Relaxed surfaces of CsN36Y36 (P4/mmm)

Miller indices refer to the conventional cell with roughly a = 6.9 Å, c = 25.9 Å. A slab's termination, or an adsorbate's site, needn't be the most stable one. Unless it was free, the lattice is the bulk crystal's, which may come from another functional.

A (001) slab (2 Cs, 72 N and 72 Y atoms), relaxed in r2SCAN+rVV10:
146
Lattice="6.8712 0 0 0 13.7425 0 0 0 42.607" pbc="T T F"
Cs 0 0 8.313
N 0 0 11.471
N 3.436 0 11.611
Y 1.731 1.734 11.595
Y 5.141 1.734 11.595
N 0 3.432 11.604
N 3.436 3.438 11.615
Y 1.719 5.159 11.569
Y 5.153 5.159 11.569
N 0 6.871 11.611
N 3.436 6.871 11.61
Y 1.719 8.584 11.569
Y 5.153 8.584 11.569
N 0 10.311 11.604
N 3.436 10.304 11.615
Y 1.731 12.008 11.595
Y 5.141 12.008 11.595
N 1.713 1.713 13.925
N 5.159 1.713 13.925
N 1.718 5.152 13.933
N 5.153 5.152 13.933
N 1.718 8.59 13.933
N 5.153 8.59 13.933
N 1.713 12.03 13.925
N 5.159 12.03 13.925
Y 0 0 13.974
Y 3.436 0 13.976
Y 0 3.443 13.97
Y 3.436 3.447 13.975
Y 0 6.871 13.965
Y 3.436 6.871 13.966
Y 0 10.299 13.97
Y 3.436 10.295 13.975
N 0 0 16.385
N 3.436 0 16.404
Y 1.718 1.72 16.421
Y 5.153 1.72 16.421
N 0 3.435 16.406
N 3.436 3.433 16.405
Y 1.717 5.156 16.419
Y 5.154 5.156 16.419
N 0 6.871 16.41
N 3.436 6.871 16.41
Y 1.717 8.587 16.419
Y 5.154 8.587 16.419
N 0 10.308 16.406
N 3.436 10.309 16.405
Y 1.718 12.023 16.421
Y 5.153 12.023 16.421
N 1.717 1.717 18.847
N 5.154 1.717 18.847
N 1.717 12.026 18.847
N 5.154 12.026 18.847
Y 0 0 18.863
Y 3.436 0 18.861
Y 0 3.436 18.861
Y 3.436 3.437 18.862
N 1.718 5.153 18.851
N 5.153 5.153 18.851
Y 0 6.871 18.862
Y 3.436 6.871 18.862
N 1.718 8.59 18.851
N 5.153 8.59 18.851
Y 0 10.306 18.861
Y 3.436 10.306 18.862
N 0 0 21.3
N 3.436 0 21.301
Y 1.718 1.718 21.303
Y 5.153 1.718 21.303
N 0 3.436 21.303
N 3.436 3.436 21.303
Y 1.718 5.153 21.304
Y 5.153 5.153 21.304
N 0 6.871 21.307
N 3.436 6.871 21.306
Y 1.718 8.589 21.304
Y 5.153 8.589 21.304
N 0 10.307 21.303
N 3.436 10.307 21.303
Y 1.718 12.025 21.303
Y 5.153 12.025 21.303
Y 0 0 23.745
Y 3.436 0 23.745
Y 0 3.435 23.746
Y 3.436 3.435 23.745
Y 0 6.871 23.744
Y 3.436 6.871 23.746
Y 0 10.308 23.746
Y 3.436 10.308 23.745
N 1.718 1.718 23.756
N 5.153 1.718 23.756
N 1.717 5.155 23.76
N 5.154 5.155 23.76
N 1.717 8.588 23.76
N 5.154 8.588 23.76
N 1.718 12.024 23.756
N 5.153 12.024 23.756
N 0 0 26.197
N 3.436 0 26.197
Y 1.717 1.715 26.188
Y 5.154 1.715 26.188
N 0 3.436 26.201
N 3.436 3.438 26.202
Y 1.718 5.151 26.186
Y 5.153 5.151 26.186
N 0 6.871 26.222
N 3.436 6.871 26.203
Y 1.718 8.591 26.186
Y 5.153 8.591 26.186
N 0 10.306 26.201
N 3.436 10.305 26.202
Y 1.717 12.027 26.188
Y 5.154 12.027 26.188
Y 0 0 28.642
Y 3.436 0 28.641
Y 0 3.428 28.637
Y 3.436 3.424 28.632
Y 0 6.871 28.633
Y 3.436 6.871 28.631
Y 0 10.314 28.637
Y 3.436 10.319 28.632
N 1.718 1.719 28.674
N 5.153 1.719 28.674
N 1.713 5.159 28.682
N 5.159 5.159 28.682
N 1.713 8.584 28.682
N 5.159 8.584 28.682
N 1.718 12.023 28.674
N 5.153 12.023 28.674
N 0 0 30.996
N 3.436 0 30.997
Y 1.719 1.713 31.038
Y 5.153 1.713 31.038
N 0 3.44 31.003
N 3.436 3.433 30.992
Y 1.731 5.137 31.012
Y 5.141 5.137 31.012
N 3.436 6.871 30.996
Y 1.731 8.606 31.012
Y 5.141 8.606 31.012
N 0 10.303 31.003
N 3.436 10.309 30.992
Y 1.719 12.03 31.038
Y 5.153 12.03 31.038
N 0 6.871 31.136
Cs 0 6.871 34.294

A (111) slab (3 Cs, 108 N and 108 Y atoms), relaxed in r2SCAN+rVV10 with the first 105 atoms held:
219
Lattice="9.7174 0 0 4.8587 26.6732 0 0 0 31.89" pbc="T T F"
Y 4.859 26.417 12.807
N 7.289 26.433 12.81
Y 9.717 26.416 12.806
N 12.146 26.433 12.81
Y 4.859 14.026 12.967
N 7.288 14.036 12.984
Y 9.717 14.021 12.995
N 12.147 14.036 12.984
Y 2.43 2.143 13.251
Y 7.287 2.143 13.251
N 4.859 2.174 13.257
N 9.717 2.163 13.255
N 4.859 16.32 13.411
N 9.717 16.322 13.403
Y 7.288 16.37 13.416
Y 12.147 16.37 13.416
Y 9.717 4.544 13.696
N 2.434 4.599 13.706
Y 4.859 4.556 13.698
N 7.284 4.599 13.706
Y 4.859 18.777 13.863
N 7.288 18.756 13.858
Y 9.717 18.777 13.861
N 12.147 18.756 13.858
Y 2.415 6.897 14.132
Y 7.302 6.897 14.132
N 9.717 6.864 14.126
N 4.859 6.969 14.145
N 4.859 21.161 14.304
Y 7.288 21.177 14.307
N 9.717 21.161 14.303
Y 12.147 21.177 14.307
Cs 4.859 10.239 14.751
Y 4.859 23.576 14.751
N 7.288 23.576 14.751
Y 9.717 23.576 14.751
N 12.147 23.576 14.751
N 4.859 25.99 15.199
Y 7.288 25.974 15.195
N 9.717 25.991 15.198
Y 12.147 25.974 15.195
N 4.859 13.509 15.357
Y 7.302 13.581 15.37
N 9.717 13.614 15.376
Y 12.132 13.581 15.37
N 2.429 1.722 15.644
Y 4.859 1.701 15.639
N 7.288 1.722 15.644
Y 9.717 1.7 15.641
Y 4.859 15.922 15.804
N 7.284 15.879 15.796
Y 9.717 15.934 15.806
N 12.151 15.879 15.796
Y 2.429 4.108 16.086
Y 7.288 4.108 16.086
N 4.859 4.157 16.091
N 9.717 4.156 16.099
N 4.859 18.304 16.245
N 9.717 18.315 16.247
Y 7.287 18.335 16.251
Y 12.148 18.335 16.251
N 2.429 6.442 16.518
N 7.288 6.442 16.518
Y 4.859 6.451 16.534
Y 9.717 6.457 16.506
Y 4.859 20.735 16.695
N 7.287 20.718 16.692
Y 9.717 20.735 16.695
N 12.147 20.718 16.692
N 4.859 23.133 17.14
Y 7.288 23.133 17.14
N 9.717 23.133 17.14
Y 12.147 23.133 17.14
Y 4.859 25.531 17.584
N 7.287 25.548 17.587
Y 9.717 25.532 17.584
N 12.147 25.548 17.587
Y 9.717 13.141 17.745
Y 4.859 13.136 17.773
N 2.429 13.151 17.761
N 7.288 13.151 17.761
Y 2.428 1.258 18.029
N 4.859 1.278 18.032
Y 7.289 1.258 18.029
N 9.717 1.289 18.034
N 4.859 15.437 18.18
N 9.717 15.435 18.189
Y 7.288 15.485 18.193
Y 12.147 15.485 18.193
N 2.425 3.714 18.484
Y 4.859 3.659 18.473
N 7.292 3.714 18.484
Y 9.717 3.671 18.476
Y 4.859 17.892 18.638
N 7.288 17.871 18.636
Y 9.717 17.892 18.64
N 12.147 17.871 18.636
Y 2.444 6.012 18.909
N 4.859 5.979 18.903
Y 7.274 6.012 18.909
N 9.717 6.084 18.923
N 4.859 20.276 19.08
Y 7.288 20.292 19.084
N 9.717 20.275 19.082
Y 12.147 20.292 19.084
Y 4.859 15.029 8.338
Y 9.717 15.041 8.328
N 7.294 15.056 8.384
N 12.14 15.056 8.384
N 4.859 17.272 8.722
Y 7.285 17.318 8.678
N 9.717 17.265 8.73
Y 12.15 17.318 8.678
Y 4.859 19.707 9.124
Y 9.717 19.704 9.126
N 7.289 19.698 9.168
N 12.146 19.698 9.168
N 4.859 22.069 9.603
Y 7.288 22.082 9.563
N 9.717 22.066 9.604
Y 12.146 22.082 9.563
Y 4.859 24.468 10.008
Y 9.717 24.468 10.009
N 7.289 24.47 10.052
N 12.146 24.47 10.052
Cs 9.717 11.152 10.199
Y 2.43 0.182 10.46
N 4.859 0.197 10.505
Y 7.288 0.182 10.46
N 9.717 0.195 10.504
N 9.717 14.431 10.55
Y 7.27 14.508 10.593
Y 12.164 14.508 10.593
N 4.859 14.555 10.567
Y 4.859 2.559 10.909
Y 9.717 2.559 10.908
N 2.431 2.561 10.95
N 7.286 2.561 10.95
N 7.293 16.829 11.019
N 12.142 16.829 11.019
Y 4.859 16.875 11.052
Y 9.717 16.865 11.054
Y 2.43 4.961 11.332
Y 7.288 4.961 11.332
N 4.859 5.004 11.396
N 9.717 4.987 11.392
N 4.859 19.244 11.439
N 9.717 19.229 11.437
Y 7.288 19.249 11.471
Y 12.147 19.249 11.471
Y 4.859 7.231 11.827
N 2.426 7.188 11.863
N 7.292 7.188 11.863
Y 9.717 7.211 11.862
Y 4.859 21.64 11.915
N 7.289 21.635 11.888
Y 9.717 21.64 11.915
N 12.146 21.635 11.888
N 4.859 24.036 12.329
N 9.717 24.035 12.328
Y 7.288 24.027 12.359
Y 12.147 24.027 12.359
Y 4.859 22.682 19.533
Y 9.717 22.683 19.532
N 7.288 22.671 19.561
N 12.147 22.671 19.561
Cs 9.717 9.446 19.823
N 9.717 12.747 20.015
Y 2.461 12.816 20.044
Y 7.256 12.816 20.044
N 4.859 12.869 20.025
N 4.859 25.07 20
Y 7.288 25.071 19.977
N 9.717 25.068 20
Y 12.147 25.071 19.977
N 2.429 0.79 20.449
Y 4.859 0.789 20.421
N 7.288 0.79 20.449
Y 9.717 0.79 20.422
N 7.294 15.028 20.497
N 12.141 15.028 20.497
Y 4.859 15.086 20.561
Y 9.717 15.057 20.553
Y 2.434 3.169 20.838
Y 7.283 3.169 20.838
N 4.859 3.197 20.865
N 9.717 3.202 20.864
N 9.717 17.446 20.937
N 4.859 17.469 20.939
Y 7.292 17.478 20.982
Y 12.143 17.478 20.982
N 2.427 5.498 21.318
N 7.29 5.498 21.318
Y 9.717 5.515 21.305
Y 4.859 5.551 21.301
N 7.29 19.829 21.385
N 12.144 19.829 21.385
Y 4.859 19.854 21.431
Y 9.717 19.857 21.431
N 4.859 22.23 21.836
N 9.717 22.226 21.836
Y 7.288 22.243 21.883
Y 12.147 22.243 21.883
Y 4.859 24.629 22.328
N 7.288 24.631 22.285
Y 9.717 24.628 22.328
N 12.147 24.631 22.285
N 4.859 0.324 22.718
N 9.717 0.328 22.718
Y 2.43 0.333 22.766
Y 7.287 0.333 22.766
Y 4.859 2.721 23.21
Y 9.717 2.715 23.218
N 2.429 2.756 23.164
N 7.288 2.756 23.164
Y 2.431 5.004 23.55
N 4.859 4.971 23.497
Y 7.286 5.004 23.55
N 9.717 4.967 23.504

A (110) slab (3 Cs, 108 N and 108 Y atoms), relaxed in r2SCAN+rVV10 with the first 73 atoms held:
219
Lattice="9.7174 0 0 0 26.227 0 0 0 28.541" pbc="T T F"
Y 4.859 9.714 13.049
Y 4.859 16.513 13.049
Y 0 0 13.063
N 2.429 0 13.063
Y 4.859 0 13.063
N 7.288 0 13.063
Y 2.429 2.44 13.063
Y 7.288 2.44 13.063
N 0 2.456 13.062
N 4.859 2.456 13.064
Y 0 4.88 13.062
N 2.429 4.901 13.063
Y 4.859 4.88 13.064
N 7.288 4.901 13.063
Y 2.429 7.329 13.063
Y 7.288 7.329 13.063
N 0 7.378 13.059
N 4.859 7.378 13.067
Y 0 9.714 13.077
N 2.429 9.702 13.063
N 7.288 9.702 13.063
Y 0 16.513 13.077
N 2.429 16.525 13.063
N 7.288 16.525 13.063
N 0 18.849 13.059
N 4.859 18.849 13.067
Y 2.429 18.898 13.063
Y 7.288 18.898 13.063
Y 0 21.347 13.062
N 2.429 21.326 13.063
Y 4.859 21.347 13.064
N 7.288 21.326 13.063
N 0 23.771 13.062
Y 2.429 23.787 13.063
N 4.859 23.771 13.064
Y 7.288 23.787 13.063
N 0 0 15.492
Y 2.429 0 15.492
N 4.859 0 15.492
Y 7.288 0 15.492
Y 0 2.439 15.492
Y 4.859 2.439 15.492
N 2.43 2.456 15.492
N 7.287 2.456 15.492
N 0 4.9 15.492
Y 2.43 4.88 15.492
N 4.859 4.912 15.492
Y 7.287 4.88 15.492
Y 0 7.321 15.492
Y 4.859 7.334 15.492
N 2.434 7.378 15.492
N 7.284 7.378 15.492
N 0 9.681 15.492
Y 2.415 9.714 15.492
Y 7.302 9.714 15.492
N 4.859 9.788 15.492
Cs 4.859 13.113 15.492
N 4.859 16.439 15.492
N 0 16.546 15.492
Y 2.415 16.513 15.492
Y 7.302 16.513 15.492
N 2.434 18.849 15.492
N 7.284 18.849 15.492
Y 0 18.906 15.492
Y 4.859 18.893 15.492
N 0 21.327 15.492
Y 2.43 21.347 15.492
N 4.859 21.315 15.492
Y 7.287 21.347 15.492
Y 0 23.788 15.492
N 2.43 23.771 15.492
Y 4.859 23.788 15.492
N 7.287 23.771 15.492
Y 0 0 8.232
Y 4.859 0 8.231
Y 2.429 2.424 8.232
Y 7.289 2.424 8.232
Y 0 4.84 8.237
Y 4.859 4.836 8.236
Y 2.436 7.265 8.232
Y 7.281 7.265 8.232
Y 2.436 18.962 8.232
Y 7.281 18.962 8.232
Y 0 21.387 8.237
Y 4.859 21.391 8.236
Y 2.429 23.803 8.232
Y 7.289 23.803 8.232
N 2.429 0 8.276
N 7.288 0 8.276
N 0 2.436 8.277
N 4.859 2.435 8.276
N 2.429 4.841 8.281
N 7.288 4.841 8.281
N 0 7.303 8.289
N 4.859 7.307 8.285
Y 0 9.555 8.298
Y 4.859 9.585 8.321
Y 4.859 16.642 8.321
Y 0 16.672 8.298
N 0 18.924 8.289
N 4.859 18.92 8.285
N 2.429 21.386 8.281
N 7.288 21.386 8.281
N 0 23.791 8.277
N 4.859 23.792 8.276
N 2.422 9.545 8.359
N 7.295 9.545 8.359
N 2.422 16.682 8.359
N 7.295 16.682 8.359
Cs 0 13.113 10.496
N 0 0 10.598
Y 2.429 0 10.623
N 4.859 0 10.598
Y 7.288 0 10.623
Y 0 2.426 10.626
N 2.429 2.437 10.603
Y 4.859 2.426 10.626
N 7.289 2.437 10.603
N 0 4.879 10.599
Y 2.429 4.857 10.625
N 4.859 4.868 10.598
Y 7.288 4.857 10.625
N 2.426 7.316 10.625
Y 4.859 7.269 10.648
N 7.291 7.316 10.625
N 4.859 9.638 10.599
N 0 9.73 10.597
Y 2.441 9.678 10.629
Y 7.277 9.678 10.629
N 0 16.497 10.597
Y 2.441 16.549 10.629
Y 7.277 16.549 10.629
N 4.859 16.589 10.599
N 2.426 18.911 10.625
N 7.291 18.911 10.625
Y 4.859 18.958 10.648
N 0 21.348 10.599
Y 2.429 21.37 10.625
N 4.859 21.359 10.598
Y 7.288 21.37 10.625
Y 0 23.801 10.626
N 2.429 23.79 10.603
Y 4.859 23.801 10.626
N 7.289 23.79 10.603
Y 0 7.276 10.65
Y 0 18.951 10.65
Y 0 0 17.932
Y 4.859 0 17.932
Y 2.429 2.427 17.929
Y 7.288 2.427 17.929
Y 0 4.859 17.932
Y 4.859 4.858 17.928
N 0 7.324 17.941
Y 2.43 7.273 17.903
N 4.859 7.313 17.924
Y 7.288 7.273 17.903
Y 0 9.693 17.913
Y 4.859 9.685 17.93
Y 0 16.534 17.913
Y 4.859 16.542 17.93
N 0 18.903 17.941
N 4.859 18.914 17.924
Y 2.43 18.954 17.903
Y 7.288 18.954 17.903
Y 0 21.368 17.932
Y 4.859 21.369 17.928
Y 2.429 23.8 17.929
Y 7.288 23.8 17.929
N 2.429 0 17.96
N 7.288 0 17.96
N 0 2.438 17.956
N 4.859 2.437 17.953
N 2.428 4.869 17.959
N 7.289 4.869 17.959
N 2.432 9.646 17.954
N 7.286 9.646 17.954
N 2.432 16.581 17.954
N 7.286 16.581 17.954
N 2.428 21.358 17.959
N 7.289 21.358 17.959
N 0 23.789 17.956
N 4.859 23.79 17.953
N 4.859 9.529 20.195
N 0 9.644 20.208
Y 2.458 9.571 20.231
Y 7.259 9.571 20.231
N 0 16.583 20.208
Y 2.458 16.656 20.231
N 4.859 16.698 20.195
Y 7.259 16.656 20.231
N 0 0 20.281
Y 2.43 0 20.324
N 4.859 0 20.28
Y 7.288 0 20.324
Y 0 2.424 20.323
N 2.427 2.438 20.282
Y 4.859 2.425 20.323
N 7.29 2.438 20.282
Y 2.425 4.839 20.319
N 4.859 4.842 20.273
Y 7.292 4.839 20.319
N 0 4.863 20.276
Y 0 7.286 20.32
N 2.424 7.311 20.271
Y 4.859 7.254 20.322
N 7.293 7.311 20.271
Y 0 18.941 20.32
N 2.424 18.916 20.271
N 7.293 18.916 20.271
Y 4.859 18.973 20.322
N 0 21.364 20.276
Y 2.425 21.388 20.319
N 4.859 21.385 20.273
Y 7.292 21.388 20.319
Y 0 23.803 20.323
N 2.427 23.789 20.282
Y 4.859 23.802 20.323
N 7.29 23.789 20.282
Cs 0 13.113 20.406

A (001) slab (1 Cs, 36 N and 36 Y atoms), relaxed in r2SCAN+rVV10 with the first 48 atoms held:
73
Lattice="6.8712 0 0 0 6.8712 0 0 0 39.2815" pbc="T T F"
N 1.715 1.715 13.926
N 5.157 1.715 13.926
N 1.715 5.157 13.926
N 5.157 5.157 13.926
Y 0 0 13.97
Y 3.436 0 13.975
Y 0 3.436 13.975
Y 3.436 3.436 13.982
N 0 0 16.392
N 3.436 0 16.402
Y 1.717 1.717 16.424
Y 5.154 1.717 16.424
N 0 3.436 16.402
N 3.436 3.436 16.403
Y 1.717 5.154 16.424
Y 5.154 5.154 16.424
N 1.717 1.717 18.847
N 5.154 1.717 18.847
N 1.717 5.154 18.847
N 5.154 5.154 18.847
Y 0 0 18.865
Y 3.436 0 18.864
Y 0 3.436 18.864
Y 3.436 3.436 18.864
N 0 0 21.303
N 3.436 0 21.303
Y 1.718 1.718 21.303
Y 5.153 1.718 21.303
N 0 3.436 21.303
N 3.436 3.436 21.303
Y 1.718 5.153 21.303
Y 5.153 5.153 21.303
Y 0 0 23.742
Y 3.436 0 23.743
Y 0 3.436 23.743
Y 3.436 3.436 23.743
N 1.717 1.717 23.76
N 5.154 1.717 23.76
N 1.717 5.154 23.76
N 5.154 5.154 23.76
N 0 0 26.215
N 3.436 0 26.205
Y 1.717 1.717 26.183
Y 5.154 1.717 26.183
N 0 3.436 26.205
N 3.436 3.436 26.204
Y 1.717 5.154 26.183
Y 5.154 5.154 26.183
Cs 0 0 8.224
N 0 0 11.487
N 3.436 0 11.609
Y 1.73 1.73 11.587
Y 5.141 1.73 11.587
N 0 3.436 11.609
N 3.436 3.436 11.625
Y 1.73 5.141 11.587
Y 5.141 5.141 11.587
Y 0 0 28.645
Y 3.436 0 28.645
Y 0 3.436 28.645
Y 3.436 3.436 28.644
N 1.718 1.718 28.662
N 5.153 1.718 28.662
N 1.718 5.153 28.662
N 5.153 5.153 28.662
N 0 0 30.991
N 3.436 0 30.988
Y 1.718 1.718 31.037
Y 5.153 1.718 31.037
N 0 3.436 30.988
N 3.436 3.436 30.989
Y 1.718 5.153 31.037
Y 5.153 5.153 31.037

A (112) slab (3 Cs, 108 N and 108 Y atoms), relaxed in r2SCAN+rVV10 with the first 146 atoms held:
219
Lattice="9.7174 0 0 0 27.9693 0 0 0 34.5591" pbc="T T F"
Y 4.859 11.269 12.746
Y 0 11.259 12.773
N 2.429 11.276 12.764
N 7.288 11.276 12.764
Y 0 18.93 13.009
N 2.429 18.914 13.003
Y 4.859 18.93 13.009
N 7.289 18.914 13.003
Y 0 26.637 13.275
Y 4.859 26.637 13.273
N 2.429 26.657 13.281
N 7.288 26.657 13.281
N 0 13.456 13.567
Y 2.429 13.501 13.588
N 4.859 13.453 13.575
Y 7.288 13.501 13.588
Cs 4.859 7.232 13.856
N 0 21.217 13.856
Y 2.429 21.217 13.856
N 4.859 21.217 13.856
Y 7.288 21.217 13.856
N 0 1.008 14.146
Y 2.429 0.964 14.125
N 4.859 1.011 14.138
Y 7.288 0.964 14.125
Y 0 15.797 14.438
N 2.429 15.777 14.432
Y 4.859 15.797 14.44
N 7.288 15.777 14.432
Y 0 23.504 14.704
N 2.429 23.52 14.71
Y 4.859 23.504 14.704
N 7.289 23.52 14.71
Y 0 3.206 14.94
N 2.429 3.189 14.949
N 7.288 3.189 14.949
Y 4.859 3.196 14.967
Y 2.415 10.42 15.037
N 4.859 10.351 15.012
Y 7.302 10.42 15.037
N 0 10.451 15.049
N 0 18.07 15.28
Y 2.429 18.085 15.287
N 4.859 18.07 15.282
Y 7.288 18.085 15.287
N 0 25.823 15.563
Y 2.428 25.793 15.552
N 4.859 25.812 15.559
Y 7.289 25.793 15.552
N 2.434 12.611 15.849
N 7.284 12.611 15.849
Y 0 12.664 15.869
Y 4.859 12.652 15.864
Y 0 20.373 16.134
N 2.429 20.373 16.134
Y 4.859 20.373 16.134
N 7.288 20.373 16.134
Y 0 0.125 16.404
Y 4.859 0.113 16.4
N 2.425 0.166 16.42
N 7.292 0.166 16.42
N 0 14.934 16.71
N 4.859 14.923 16.706
Y 2.43 14.953 16.717
Y 7.287 14.953 16.717
N 0 22.676 16.987
Y 2.429 22.661 16.982
N 4.859 22.676 16.988
Y 7.288 22.661 16.982
N 4.859 2.326 17.22
Y 2.444 2.357 17.231
Y 7.274 2.357 17.231
N 0 2.426 17.257
Y 0 9.581 17.302
N 2.429 9.588 17.32
Y 4.859 9.571 17.329
N 7.288 9.588 17.32
Y 0 17.242 17.565
N 2.43 17.226 17.559
Y 4.859 17.242 17.565
N 7.287 17.226 17.559
Y 0 24.949 17.829
Y 4.859 24.949 17.831
N 2.429 24.969 17.837
N 7.288 24.969 17.837
N 0 11.765 18.131
Y 2.429 11.813 18.144
N 4.859 11.768 18.123
Y 7.288 11.813 18.144
Cs 0 5.544 18.412
N 0 19.529 18.412
Y 2.429 19.529 18.412
N 4.859 19.529 18.412
Y 7.288 19.529 18.412
Y 2.429 27.245 18.681
Y 7.288 27.245 18.681
N 0 27.293 18.694
N 4.859 27.29 18.702
Y 0 14.109 18.996
N 2.429 14.089 18.988
Y 4.859 14.109 18.994
N 7.288 14.089 18.988
Y 0 21.816 19.26
N 2.43 21.832 19.266
Y 4.859 21.816 19.26
N 7.287 21.832 19.266
Y 0 1.508 19.523
N 2.429 1.501 19.505
Y 4.859 1.518 19.496
N 7.288 1.501 19.505
N 0 8.663 19.568
Y 2.444 8.732 19.593
Y 7.274 8.732 19.593
N 4.859 8.763 19.605
N 0 16.382 19.838
Y 2.429 16.397 19.843
N 4.859 16.382 19.836
Y 7.288 16.397 19.843
N 0 24.124 20.115
Y 2.43 24.105 20.108
N 4.859 24.135 20.119
Y 7.287 24.105 20.108
N 2.425 10.923 20.405
N 7.292 10.923 20.405
Y 0 10.964 20.42
Y 4.859 10.976 20.425
Y 0 18.685 20.69
N 2.429 18.685 20.69
Y 4.859 18.685 20.69
N 7.288 18.685 20.69
Y 0 26.394 20.956
N 2.434 26.447 20.976
Y 4.859 26.406 20.96
N 7.284 26.447 20.976
N 0 13.235 21.262
N 4.859 13.246 21.266
Y 2.428 13.265 21.273
Y 7.289 13.265 21.273
N 0 20.988 21.544
Y 2.429 20.973 21.538
N 4.859 20.988 21.543
Y 7.288 20.973 21.538
N 0 0.638 21.776
Y 2.415 0.669 21.787
N 4.859 0.738 21.813
Y 7.302 0.669 21.787
Y 0 13.043 8.352
Y 4.859 13.041 8.357
N 2.424 13.061 8.407
N 7.293 13.061 8.407
N 0 15.176 9.125
Y 2.43 15.235 9.081
N 4.859 15.189 9.117
Y 7.287 15.235 9.081
Cs 0 8.776 9.737
Y 0 17.508 9.93
Y 4.859 17.511 9.928
N 2.428 17.505 9.973
N 7.29 17.505 9.973
N 0 12.075 10.439
Y 2.447 12.137 10.488
Y 7.27 12.137 10.488
N 4.859 12.195 10.472
N 0 19.76 10.814
Y 2.429 19.773 10.774
N 4.859 19.763 10.813
Y 7.288 19.773 10.774
Y 0 14.383 11.345
N 2.424 14.356 11.304
Y 4.859 14.395 11.344
N 7.293 14.356 11.304
Y 0 22.052 11.625
Y 4.859 22.052 11.624
N 2.429 22.05 11.667
N 7.289 22.05 11.667
N 0 16.647 12.125
N 4.859 16.661 12.129
Y 2.429 16.658 12.165
Y 7.288 16.658 12.165
N 0 24.344 12.512
Y 2.43 24.343 12.461
N 4.859 24.343 12.511
Y 7.288 24.343 12.461
N 2.428 15.548 22.031
N 7.289 15.548 22.031
Y 0 15.563 22.088
Y 4.859 15.561 22.088
N 2.43 23.236 22.411
N 7.288 23.236 22.411
Y 0 23.25 22.387
Y 4.859 23.253 22.386
N 0 17.84 22.873
N 4.859 17.842 22.873
Y 2.43 17.854 22.925
Y 7.288 17.854 22.925
N 0 25.534 23.232
Y 2.431 25.522 23.204
N 4.859 25.544 23.227
Y 7.286 25.522 23.204
N 2.43 20.126 23.727
N 7.288 20.126 23.727
Y 0 20.134 23.776
Y 4.859 20.135 23.775
N 2.425 27.715 24.07
N 7.292 27.715 24.07
Y 0 27.775 24.065
Y 4.859 27.802 24.056
N 0 22.382 24.566
Y 2.43 22.4 24.619
N 4.859 22.385 24.565
Y 7.287 22.4 24.619
N 2.431 24.704 25.42
N 7.287 24.704 25.42
Y 0 24.671 25.466
Y 4.859 24.678 25.462
N 0 26.83 26.129
N 4.859 26.838 26.125
Y 2.432 26.866 26.181
Y 7.286 26.866 26.181
